Relaxed structures from a DFT study of these cases:
- N on Si's site near the interface of pseudomorphic Si0.75Ge0.25 on Si(001)
- N on Si's site with added H near the interface of pseudomorphic Si0.75Ge0.25 on Si(001)

They can include metastable forms and reference structures, such as a clean host or a free molecule. Learned potentials proposed many of the starting structures, and made any amorphous part.

A periodic cell (Ge30HNSi209, charge +2), relaxed in r2SCAN:
241
Lattice="12.174 0 0 0 12.174 0 0 0 32.9198" pbc="T T T"
Si 7.914 0.604 0.684
Si 11.558 1.861 0.692
Si 3.037 3.039 0.712
Si 6.681 4.292 0.691
Ge 10.343 5.479 0.714
Si 1.83 6.69 0.709
Si 5.472 7.931 0.702
Ge 9.122 9.139 0.712
Ge 0.629 10.314 0.688
Si 4.269 11.571 0.712
Ge 0.007 0.032 2.087
Si 3.656 1.221 2.083
Ge 7.307 2.448 2.085
Si 10.964 3.639 2.11
Si 2.404 4.857 2.065
Si 6.104 6.115 2.058
Si 9.747 7.314 2.12
Si 1.226 8.487 2.109
Si 4.853 9.743 2.086
Si 8.468 10.983 2.088
Ge 4.253 5.493 3.443
Si 7.915 6.706 3.442
Si 1.865 0.605 3.468
Si 5.472 1.793 3.463
Si 9.164 3.024 3.481
Si 0.606 4.271 3.464
Si 11.583 7.889 3.478
Si 3.043 9.131 3.467
Si 6.672 10.347 3.462
Ge 10.309 11.562 3.496
Si 3.611 7.315 4.846
Si 7.293 8.513 4.798
Si 10.971 9.705 4.833
Si 2.464 10.969 4.828
Si 6.087 12.172 4.843
Si 9.721 1.238 4.898
Ge 1.208 2.43 4.873
Ge 4.869 3.623 4.882
Ge 8.53 4.873 4.86
Si 0.004 6.074 4.863
Si 7.892 0.625 6.227
Si 1.828 6.67 6.232
Ge 5.484 7.868 6.212
Ge 9.139 9.067 6.208
Ge 0.624 10.352 6.226
Si 4.265 11.601 6.206
Si 11.541 1.81 6.276
Si 3.035 3.035 6.288
Si 6.712 4.239 6.27
Si 10.386 5.45 6.257
Si 0.006 0.011 7.65
Si 3.66 1.211 7.627
Si 7.306 2.424 7.628
Si 10.96 3.636 7.647
Si 2.431 4.864 7.632
Si 6.078 6.037 7.636
Si 9.721 7.235 7.625
Si 1.211 8.487 7.591
Ge 4.883 9.772 7.605
Ge 8.539 10.962 7.621
Si 1.846 0.602 8.999
Si 5.484 1.831 8.989
Si 9.132 3.008 9.005
Si 0.62 4.242 9.008
Si 4.266 5.418 9.003
Si 7.908 6.628 8.983
Ge 11.561 7.892 9.006
Ge 3.015 9.122 9.008
Si 6.716 10.332 9.008
Si 10.384 11.551 9.027
Ge 6.12 0.004 10.385
Si 9.736 1.186 10.373
Si 1.259 2.427 10.366
Si 4.87 3.616 10.398
Si 8.486 4.822 10.363
Si 0.029 6.055 10.39
Ge 3.664 7.249 10.417
Ge 7.315 8.483 10.386
Si 10.958 9.738 10.415
Si 2.393 10.961 10.391
Ge 11.601 1.762 11.746
Ge 10.326 5.481 11.739
Si 7.959 0.599 11.793
Si 3.054 3.004 11.775
Si 6.693 4.232 11.768
Si 1.817 6.642 11.796
Si 5.506 7.848 11.808
Si 9.146 9.133 11.783
Si 0.618 10.31 11.773
Ge 4.244 11.541 11.786
Si 7.329 2.425 13.133
Si 2.462 4.83 13.144
Si 9.703 7.31 13.146
Si 1.251 8.495 13.131
Si 3.612 1.189 13.18
Ge 10.958 3.625 13.168
Si 6.102 6.043 13.175
Ge 4.905 9.679 13.22
Si 8.533 10.941 13.159
Si 0.017 12.102 13.167
Ge 5.492 1.792 14.534
Si 9.105 3.045 14.541
Si 0.664 4.198 14.497
Si 4.268 5.447 14.534
Si 7.919 6.683 14.545
Ge 11.566 7.91 14.509
Si 10.359 11.529 14.514
Si 1.824 0.5 14.555
Si 3.028 9.072 14.568
Si 6.773 10.314 14.594
Ge 9.715 1.187 15.906
Ge 1.238 2.376 15.914
Si 4.894 3.654 15.919
Si 8.529 4.87 15.911
Ge 0.043 6.016 15.887
Si 3.675 7.271 15.919
Si 10.947 9.744 15.914
Si 6.084 12.116 15.935
Si 7.372 8.483 15.976
Si 2.402 10.858 15.968
Si 7.884 0.563 17.307
Si 11.567 1.766 17.296
Si 3.101 3.006 17.279
Si 6.719 4.26 17.279
Si 10.381 5.408 17.273
Si 1.869 6.628 17.291
Si 5.497 7.899 17.282
Si 4.244 11.517 17.281
Si 9.23 9.084 17.363
Si 0.549 10.241 17.358
Si 3.664 1.184 18.641
Si 7.306 2.425 18.639
Si 10.971 3.597 18.635
Si 2.51 4.828 18.635
Si 6.185 6.11 18.644
Si 4.788 9.691 18.648
Si 10.008 7.238 18.703
Si 1.054 8.312 18.705
Si 8.497 10.921 18.671
Si 12.156 12.128 18.667
N 11.706 7.51 19.691
Si 0.641 4.253 19.948
Si 1.818 0.611 19.995
Si 5.482 1.823 20.005
Si 9.126 3.062 20
Si 4.329 5.493 20
Si 8.048 6.74 20.019
Si 2.922 9.08 20.023
Si 6.64 10.327 20.009
Si 10.306 11.607 20.026
H 11.434 8.334 20.3
Si 12.15 6.19 21.099
Si 6.079 0.002 21.366
Si 9.715 1.268 21.386
Si 1.216 2.45 21.357
Si 4.877 3.658 21.36
Si 8.513 4.885 21.364
Si 3.669 7.308 21.359
Si 7.315 8.54 21.371
Si 2.415 10.966 21.365
Si 10.873 9.978 21.55
Si 10.372 5.582 22.61
Si 1.762 6.77 22.613
Si 7.898 0.629 22.732
Si 11.563 1.866 22.717
Si 3.037 3.074 22.71
Si 6.691 4.28 22.726
Si 5.486 7.931 22.723
Si 4.249 11.582 22.718
Si 9.091 9.184 22.775
Si 0.615 10.41 22.765
Si 10.973 3.744 24.021
Si 2.373 4.926 24.012
Si 12.162 0.068 24.114
Si 3.641 1.247 24.075
Si 7.294 2.464 24.087
Si 6.076 6.109 24.082
Si 9.735 7.337 24.068
Si 1.201 8.551 24.071
Si 4.862 9.762 24.081
Si 8.489 11.014 24.133
Si 5.467 1.853 25.441
Si 9.145 3.098 25.402
Si 0.602 4.303 25.426
Si 4.218 5.517 25.4
Si 7.913 6.713 25.432
Si 11.557 7.939 25.437
Si 3.035 9.149 25.433
Si 1.832 0.649 25.457
Si 6.666 10.378 25.467
Si 10.343 11.599 25.459
Si 6.063 0.038 26.817
Si 9.738 1.275 26.794
Si 1.206 2.482 26.801
Si 4.836 3.691 26.776
Si 8.512 4.894 26.798
Si 12.163 6.119 26.803
Si 3.639 7.328 26.794
Si 7.301 8.543 26.799
Si 10.952 9.766 26.807
Si 2.428 10.982 26.799
Si 6.675 4.283 28.145
Si 7.908 0.645 28.152
Si 11.565 1.859 28.166
Si 3.039 3.072 28.163
Si 10.341 5.496 28.162
Si 1.821 6.72 28.162
Si 5.475 7.925 28.151
Si 9.127 9.153 28.163
Si 0.609 10.369 28.162
Si 4.246 11.59 28.174
Si 12.173 0.026 29.52
Si 3.637 1.247 29.532
Si 7.281 2.461 29.52
Si 10.948 3.68 29.536
Si 2.426 4.897 29.526
Si 6.072 6.104 29.52
Si 9.727 7.324 29.522
Si 1.216 8.546 29.527
Si 4.867 9.753 29.514
Si 8.517 10.99 29.517
Si 1.82 0.627 30.893
Si 5.468 1.843 30.896
Si 9.115 3.056 30.883
Si 0.612 4.279 30.892
Si 4.255 5.492 30.893
Si 7.901 6.709 30.878
Si 11.562 7.922 30.875
Si 3.054 9.138 30.884
Si 6.692 10.367 30.877
Si 10.35 11.589 30.878
Si 8.489 4.882 32.238
Si 0.013 6.112 32.247
Si 7.272 8.532 32.236
Si 10.947 9.752 32.219
Si 2.468 10.975 32.237
Si 6.08 0.012 32.253
Si 9.733 1.234 32.253
Si 1.212 2.452 32.258
Si 4.851 3.668 32.264
Si 3.645 7.317 32.264

A periodic cell (Ge30HNSi209, charge +2), relaxed in r2SCAN:
241
Lattice="12.174 0 0 0 12.174 0 0 0 32.9198" pbc="T T T"
Si 7.917 0.601 0.69
Si 11.566 1.855 0.691
Si 3.041 3.034 0.712
Si 6.683 4.287 0.692
Ge 10.347 5.475 0.718
Si 1.833 6.686 0.711
Si 5.474 7.928 0.706
Ge 9.125 9.137 0.717
Ge 0.631 10.313 0.693
Si 4.271 11.567 0.715
Ge 0.012 0.027 2.091
Si 3.659 1.216 2.083
Ge 7.31 2.444 2.087
Si 10.971 3.632 2.109
Si 2.409 4.851 2.066
Si 6.107 6.11 2.058
Si 9.752 7.309 2.123
Si 1.231 8.482 2.11
Si 4.857 9.74 2.089
Si 8.473 10.98 2.091
Ge 4.251 5.498 3.443
Si 7.911 6.71 3.442
Si 1.862 0.611 3.472
Si 5.469 1.798 3.466
Si 9.163 3.029 3.481
Si 0.604 4.275 3.465
Si 11.581 7.895 3.48
Si 3.04 9.137 3.47
Si 6.67 10.353 3.465
Ge 10.306 11.568 3.501
Si 6.086 0.002 4.845
Si 3.611 7.319 4.847
Si 7.293 8.515 4.798
Si 10.971 9.71 4.835
Si 2.464 10.974 4.83
Si 9.719 1.243 4.9
Ge 1.208 2.435 4.875
Ge 4.867 3.626 4.881
Ge 8.53 4.877 4.858
Si 0.003 6.077 4.862
Si 7.885 0.639 6.23
Si 1.821 6.682 6.231
Ge 5.477 7.883 6.214
Ge 9.132 9.079 6.209
Ge 0.617 10.367 6.229
Si 4.259 11.614 6.208
Si 11.533 1.825 6.279
Si 3.028 3.048 6.29
Si 6.704 4.251 6.269
Si 10.379 5.463 6.257
Si 3.652 1.223 7.628
Si 7.298 2.437 7.629
Si 10.95 3.649 7.648
Si 2.424 4.875 7.631
Si 6.073 6.048 7.635
Si 9.716 7.247 7.624
Si 1.206 8.498 7.589
Ge 4.88 9.786 7.608
Ge 8.534 10.973 7.62
Si 12.172 0.025 7.651
Si 1.832 0.625 9.002
Si 5.471 1.852 8.991
Si 9.116 3.031 9.009
Si 0.607 4.263 9.008
Si 4.254 5.438 9.002
Si 7.897 6.647 8.983
Ge 11.55 7.913 9.006
Ge 3.003 9.141 9.005
Si 6.707 10.356 9.012
Si 10.37 11.573 9.029
Ge 6.114 0.028 10.392
Si 9.724 1.209 10.377
Si 1.246 2.45 10.367
Si 4.856 3.635 10.4
Si 8.47 4.844 10.369
Si 0.017 6.074 10.388
Ge 3.652 7.266 10.415
Ge 7.306 8.5 10.384
Si 10.947 9.758 10.413
Si 2.38 10.978 10.386
Ge 11.583 1.793 11.75
Ge 10.31 5.507 11.738
Si 7.945 0.636 11.805
Si 3.033 3.036 11.778
Si 6.669 4.26 11.776
Si 1.802 6.666 11.796
Si 5.49 7.869 11.805
Si 9.129 9.159 11.781
Si 0.602 10.336 11.772
Ge 4.225 11.566 11.781
Si 9.685 7.335 13.143
Si 1.231 8.517 13.127
Si 3.595 1.215 13.172
Si 7.318 2.466 13.152
Ge 10.945 3.657 13.176
Si 2.44 4.858 13.155
Si 6.068 6.067 13.187
Ge 4.886 9.698 13.207
Si 8.517 10.967 13.157
Si 0.002 12.128 13.165
Si 1.804 0.537 14.549
Ge 5.463 1.827 14.529
Si 0.641 4.241 14.515
Si 7.895 6.703 14.537
Ge 11.543 7.94 14.509
Si 10.339 11.559 14.511
Si 9.097 3.096 14.564
Si 4.226 5.485 14.563
Si 3.008 9.095 14.56
Si 6.744 10.343 14.581
Ge 9.705 1.22 15.906
Ge 1.227 2.407 15.914
Si 4.869 3.679 15.925
Si 8.519 4.925 15.945
Ge 0.017 6.06 15.912
Si 7.325 8.497 15.946
Si 10.923 9.77 15.91
Si 2.4 10.887 15.945
Si 6.06 12.144 15.921
Si 3.609 7.313 15.954
Si 7.855 0.598 17.285
Si 11.55 1.822 17.296
Si 3.071 3.051 17.292
Si 6.7 4.273 17.28
Si 10.369 5.489 17.334
Si 5.464 7.915 17.277
Si 9.174 9.108 17.326
Si 0.539 10.298 17.328
Si 4.223 11.548 17.274
Si 1.783 6.708 17.37
Si 3.651 1.216 18.637
Si 7.295 2.434 18.639
Si 10.954 3.639 18.65
Si 6.136 6.109 18.629
Si 4.775 9.714 18.633
Si 8.448 10.932 18.617
Si 12.165 12.167 18.634
Si 2.469 4.875 18.651
Si 9.936 7.343 18.767
Si 0.959 8.449 18.797
N 11.494 7.878 19.945
Si 10.333 11.467 19.926
Si 1.799 0.671 19.994
Si 5.474 1.827 20.002
Si 9.142 2.984 19.999
Si 0.588 4.366 19.967
Si 4.3 5.502 20.006
Si 7.991 6.691 20.012
Si 2.918 9.114 20.032
Si 6.63 10.313 20
Si 10.799 9.343 20.945
Si 12.069 6.325 21.168
Si 6.11 0 21.35
Si 2.506 11.032 21.347
Si 9.763 1.132 21.361
Si 1.201 2.52 21.356
Si 4.873 3.661 21.359
Si 8.517 4.827 21.355
Si 3.648 7.319 21.361
Si 7.267 8.487 21.351
H 12.082 9.698 21.805
Si 10.349 5.537 22.639
Si 1.759 6.767 22.632
Si 7.929 0.596 22.715
Si 11.569 1.845 22.692
Si 3.038 3.075 22.711
Si 6.693 4.254 22.723
Si 5.463 7.907 22.735
Si 9.141 9.039 22.654
Si 4.313 11.596 22.741
Si 0.907 10.442 22.927
Si 10.974 3.693 24.026
Si 2.379 4.91 24.027
Si 8.584 10.934 24.021
Si 12.15 0.056 24.103
Si 3.66 1.248 24.076
Si 7.316 2.43 24.073
Si 6.084 6.081 24.083
Si 9.741 7.282 24.084
Si 4.893 9.747 24.086
Si 1.266 8.496 24.151
Si 1.854 0.613 25.446
Si 5.49 1.833 25.438
Si 9.144 3.074 25.407
Si 0.602 4.274 25.425
Si 4.23 5.495 25.408
Si 7.909 6.692 25.447
Si 6.746 10.331 25.413
Si 11.558 7.92 25.452
Si 3.097 9.137 25.485
Si 10.348 11.56 25.45
Si 9.747 1.242 26.783
Si 1.216 2.448 26.795
Si 4.855 3.664 26.779
Si 8.523 4.868 26.802
Si 12.172 6.088 26.807
Si 3.67 7.294 26.821
Si 7.32 8.521 26.805
Si 10.966 9.745 26.817
Si 2.448 10.964 26.818
Si 6.113 12.168 26.776
Si 7.92 0.623 28.15
Si 11.569 1.833 28.16
Si 3.049 3.047 28.156
Si 6.684 4.267 28.152
Si 10.345 5.478 28.167
Si 1.829 6.699 28.166
Si 5.497 7.911 28.169
Si 9.137 9.136 28.173
Si 0.621 10.353 28.173
Si 4.287 11.567 28.159
Si 0.009 0.008 29.525
Si 3.665 1.222 29.521
Si 7.295 2.44 29.518
Si 10.959 3.655 29.532
Si 2.438 4.871 29.524
Si 6.089 6.084 29.529
Si 9.74 7.304 29.528
Si 1.227 8.525 29.532
Si 4.881 9.737 29.521
Si 8.529 10.973 29.522
Si 1.838 0.612 30.886
Si 5.479 1.832 30.898
Si 9.123 3.043 30.884
Si 0.618 4.264 30.89
Si 4.26 5.481 30.894
Si 7.91 6.698 30.887
Si 11.569 7.91 30.881
Si 3.061 9.128 30.889
Si 6.7 10.357 30.884
Si 10.356 11.578 30.884
Si 8.5 4.867 32.241
Si 0.022 6.097 32.248
Si 7.282 8.521 32.242
Si 10.956 9.739 32.223
Si 2.475 10.963 32.24
Si 6.089 0.001 32.258
Si 9.742 1.223 32.257
Si 1.225 2.437 32.253
Si 4.86 3.656 32.263
Si 3.653 7.305 32.266

A periodic cell (Ge30HNSi209, charge +2), relaxed in r2SCAN:
241
Lattice="12.174 0 0 0 12.174 0 0 0 32.9198" pbc="T T T"
Si 7.916 0.601 0.69
Si 11.566 1.854 0.694
Si 3.041 3.034 0.712
Si 6.684 4.288 0.692
Ge 10.347 5.475 0.717
Si 1.832 6.685 0.71
Si 5.472 7.928 0.703
Ge 9.123 9.137 0.717
Ge 0.63 10.312 0.693
Si 4.271 11.567 0.715
Ge 0.013 0.027 2.092
Si 3.66 1.216 2.083
Ge 7.311 2.445 2.087
Si 10.971 3.633 2.109
Si 2.409 4.852 2.065
Si 6.108 6.111 2.057
Si 9.752 7.31 2.122
Si 1.231 8.481 2.11
Si 4.857 9.739 2.087
Si 8.473 10.98 2.091
Ge 4.251 5.499 3.442
Si 7.911 6.711 3.442
Si 1.863 0.612 3.472
Si 5.469 1.799 3.465
Si 9.163 3.03 3.481
Si 0.604 4.276 3.464
Si 11.581 7.896 3.48
Si 3.04 9.137 3.469
Si 6.67 10.353 3.465
Ge 10.306 11.569 3.501
Si 6.087 0.003 4.845
Si 3.612 7.321 4.846
Si 7.293 8.516 4.797
Si 10.972 9.71 4.835
Si 2.465 10.975 4.83
Si 9.72 1.244 4.9
Ge 1.208 2.436 4.875
Ge 4.868 3.627 4.881
Ge 8.53 4.878 4.859
Si 0.003 6.078 4.862
Si 7.885 0.641 6.23
Si 1.821 6.684 6.23
Ge 5.478 7.885 6.214
Ge 9.132 9.081 6.208
Ge 0.618 10.369 6.229
Si 4.259 11.616 6.207
Si 11.533 1.826 6.278
Si 3.029 3.05 6.289
Si 6.704 4.253 6.269
Si 10.379 5.465 6.257
Si 3.653 1.225 7.627
Si 7.299 2.439 7.629
Si 10.951 3.651 7.648
Si 2.425 4.878 7.631
Si 6.074 6.05 7.634
Si 9.717 7.249 7.625
Si 1.206 8.5 7.588
Ge 4.881 9.788 7.608
Ge 8.535 10.975 7.62
Si 12.172 0.028 7.651
Si 1.833 0.628 9.001
Si 5.471 1.855 8.991
Si 9.117 3.033 9.009
Si 0.609 4.266 9.007
Si 4.255 5.441 9.002
Si 7.897 6.65 8.983
Ge 11.551 7.916 9.005
Ge 3.004 9.144 9.005
Si 6.708 10.36 9.013
Si 10.371 11.576 9.028
Ge 6.116 0.032 10.393
Si 9.725 1.212 10.376
Si 1.248 2.453 10.367
Si 4.856 3.638 10.4
Si 8.471 4.847 10.369
Si 0.018 6.077 10.387
Ge 3.653 7.27 10.414
Ge 7.306 8.503 10.384
Si 10.948 9.762 10.413
Si 2.381 10.982 10.385
Ge 11.584 1.796 11.749
Ge 10.312 5.511 11.738
Si 7.947 0.641 11.806
Si 3.034 3.039 11.779
Si 6.669 4.263 11.776
Si 1.802 6.67 11.795
Si 5.49 7.874 11.805
Si 9.13 9.163 11.78
Si 0.603 10.341 11.772
Ge 4.225 11.572 11.781
Si 9.687 7.34 13.142
Si 1.232 8.522 13.126
Si 3.597 1.218 13.175
Si 7.318 2.471 13.154
Ge 10.945 3.659 13.174
Si 2.441 4.862 13.153
Si 6.069 6.071 13.185
Ge 4.886 9.704 13.207
Si 8.518 10.97 13.157
Si 0.004 12.134 13.165
Ge 5.466 1.828 14.535
Si 0.64 4.245 14.512
Si 7.897 6.708 14.535
Ge 11.544 7.948 14.508
Si 10.341 11.563 14.509
Si 1.806 0.541 14.552
Si 9.098 3.103 14.565
Si 4.227 5.488 14.56
Si 3.007 9.103 14.559
Si 6.743 10.35 14.58
Ge 9.699 1.222 15.9
Ge 1.227 2.414 15.914
Si 4.87 3.685 15.924
Si 8.521 4.935 15.947
Ge 0.014 6.064 15.908
Si 3.612 7.318 15.948
Si 7.326 8.504 15.942
Si 10.929 9.778 15.912
Si 6.064 12.146 15.93
Si 2.398 10.891 15.952
Si 7.863 0.596 17.294
Si 11.545 1.819 17.285
Si 3.074 3.052 17.293
Si 6.702 4.277 17.279
Si 10.367 5.516 17.34
Si 5.466 7.918 17.271
Si 9.167 9.133 17.32
Si 0.537 10.309 17.341
Si 4.224 11.547 17.28
Si 1.782 6.718 17.358
Si 12.15 0.005 18.645
Si 3.647 1.216 18.64
Si 7.293 2.437 18.637
Si 10.937 3.639 18.626
Si 2.476 4.89 18.64
Si 6.141 6.117 18.627
Si 4.781 9.708 18.635
Si 8.465 10.941 18.641
Si 9.928 7.391 18.766
Si 0.962 8.445 18.796
Si 0.588 4.348 19.93
N 11.492 7.898 19.942
Si 1.797 0.663 19.992
Si 5.474 1.821 20
Si 9.136 2.992 19.997
Si 4.309 5.494 20.006
Si 7.992 6.712 20.012
Si 2.916 9.124 20.03
Si 6.633 10.319 20.002
Si 10.345 11.46 19.966
Si 11.825 6.312 20.945
Si 11.016 9.495 21.168
Si 8.495 4.833 21.344
Si 3.734 7.346 21.349
Si 9.75 1.141 21.354
Si 1.183 2.514 21.36
Si 4.874 3.653 21.357
Si 7.315 8.516 21.358
Si 2.43 11.003 21.36
Si 6.083 12.167 21.356
H 0.863 6.829 21.822
Si 10.311 5.547 22.647
Si 0.6 10.273 22.627
Si 7.915 0.592 22.71
Si 11.558 1.817 22.697
Si 3.044 3.044 22.7
Si 6.687 4.249 22.727
Si 9.184 9.085 22.651
Si 4.265 11.572 22.721
Si 5.526 7.93 22.751
Si 2.114 6.817 22.931
Si 10.984 3.686 24.012
Si 8.574 10.94 24.033
Si 12.154 12.13 24.022
Si 3.651 1.221 24.074
Si 7.314 2.425 24.072
Si 2.433 4.822 24.105
Si 6.1 6.081 24.087
Si 9.738 7.314 24.083
Si 4.888 9.757 24.088
Si 1.236 8.591 24.151
Si 1.816 0.582 25.401
Si 5.484 1.826 25.432
Si 9.147 3.076 25.4
Si 0.589 4.264 25.445
Si 6.739 10.341 25.417
Si 10.358 11.564 25.428
Si 4.275 5.493 25.452
Si 7.92 6.694 25.453
Si 11.566 7.909 25.453
Si 3.088 9.164 25.485
Si 9.757 1.239 26.773
Si 1.206 2.415 26.778
Si 4.871 3.645 26.799
Si 8.528 4.866 26.803
Si 0.001 6.088 26.816
Si 3.657 7.309 26.818
Si 7.316 8.525 26.803
Si 10.962 9.746 26.806
Si 2.445 10.983 26.822
Si 6.11 12.172 26.782
Si 7.926 0.625 28.143
Si 3.038 3.035 28.146
Si 11.568 1.828 28.161
Si 6.696 4.261 28.162
Si 10.346 5.475 28.172
Si 1.83 6.698 28.172
Si 5.491 7.914 28.166
Si 9.137 9.137 28.168
Si 0.617 10.351 28.167
Si 4.285 11.574 28.164
Si 0.007 0.003 29.525
Si 3.663 1.224 29.525
Si 7.304 2.433 29.524
Si 10.961 3.651 29.534
Si 2.437 4.863 29.519
Si 6.087 6.084 29.526
Si 9.738 7.305 29.526
Si 1.224 8.526 29.531
Si 4.879 9.74 29.521
Si 8.53 10.974 29.518
Si 1.835 0.61 30.887
Si 5.48 1.832 30.898
Si 9.128 3.041 30.889
Si 0.619 4.263 30.89
Si 4.259 5.476 30.89
Si 7.908 6.698 30.885
Si 11.567 7.91 30.881
Si 3.059 9.128 30.888
Si 6.7 10.358 30.881
Si 10.355 11.576 30.885
Si 8.5 4.867 32.24
Si 0.022 6.096 32.247
Si 7.281 8.521 32.239
Si 10.955 9.738 32.223
Si 2.474 10.962 32.24
Si 6.089 0 32.257
Si 9.744 1.22 32.26
Si 1.225 2.436 32.254
Si 4.862 3.655 32.264
Si 3.652 7.302 32.262
